Relaxed crystal structures

CaZrGeO5 (C2/c), relaxed in PBE:
{"group": "C2/c", "cell": {"a": 6.949, "b": 9.207, "c": 7.544, "beta": 113.6}, "sites": [["Ca", "4e", 0, 0.328, 0.25], ["Zr", "4a", 0, 0, 0], ["Ge", "4e", 0, 0.6773, 0.25], ["O", "4e", 0, 0.0833, 0.25], ["O", "8f", 0.1093, 0.2123, 0.6198], ["O", "8f", 0.1798, 0.4454, 0.9154]]}

CaHfSiO5 (C2/c), relaxed in PBE:
{"group": "C2/c", "cell": {"a": 6.839, "b": 8.955, "c": 7.46, "beta": 113.78}, "sites": [["Ca", "4e", 0, 0.3326, 0.25], ["Hf", "4a", 0, 0, 0], ["Si", "4e", 0, 0.6783, 0.25], ["O", "4e", 0, 0.0855, 0.25], ["O", "8f", 0.1031, 0.2153, 0.6282], ["O", "8f", 0.1765, 0.4367, 0.9043]]}

LaScSiO5 (C2/c), relaxed in PBE:
{"group": "C2/c", "cell": {"a": 6.839, "b": 9.193, "c": 7.245, "beta": 111.62}, "sites": [["La", "4e", 0, 0.3309, 0.25], ["Sc", "4a", 0, 0, 0], ["Si", "4e", 0, 0.6789, 0.25], ["O", "4e", 0, 0.088, 0.25], ["O", "8f", 0.106, 0.2168, 0.6246], ["O", "8f", 0.1705, 0.4312, 0.9112]]}

LaAlHfO5 (C2/c), relaxed in PBE:
{"group": "C2/c", "cell": {"a": 6.92, "b": 9.295, "c": 7.517, "beta": 113.07}, "sites": [["La", "4e", 0, 0.3336, 0.25], ["Hf", "4a", 0, 0, 0], ["Al", "4e", 0, 0.681, 0.25], ["O", "4e", 0, 0.0837, 0.25], ["O", "8f", 0.1057, 0.2089, 0.6148], ["O", "8f", 0.1816, 0.4425, 0.9121]]}

YAlHfO5 (C2/c), relaxed in PBE:
{"group": "C2/c", "cell": {"a": 6.728, "b": 9.079, "c": 7.42, "beta": 113.25}, "sites": [["Y", "4e", 0, 0.3374, 0.25], ["Hf", "4a", 0, 0, 0], ["Al", "4e", 0, 0.679, 0.25], ["O", "4e", 0, 0.0951, 0.25], ["O", "8f", 0.1221, 0.2075, 0.6276], ["O", "8f", 0.1731, 0.4491, 0.9198]]}

SrTiGeO5 (C2/c), relaxed in PBE:
{"group": "C2/c", "cell": {"a": 6.888, "b": 9.162, "c": 7.287, "beta": 113.68}, "sites": [["Sr", "4e", 0, 0.3274, 0.25], ["Ti", "4a", 0, 0, 0], ["Ge", "4e", 0, 0.6856, 0.25], ["O", "4e", 0, 0.057, 0.25], ["O", "8f", 0.0969, 0.206, 0.6021], ["O", "8f", 0.1952, 0.4353, 0.9147]]}

LaScHfO5 (C2/c), relaxed in PBE:
{"group": "C2/c", "cell": {"a": 7.406, "b": 9.462, "c": 7.907, "beta": 116.89}, "sites": [["La", "4e", 0, 0.3176, 0.25], ["Hf", "4a", 0, 0, 0], ["Sc", "4e", 0, 0.6804, 0.25], ["O", "4e", 0, 0.0653, 0.25], ["O", "8f", 0.0918, 0.2136, 0.5821], ["O", "8f", 0.192, 0.4629, 0.8994]]}
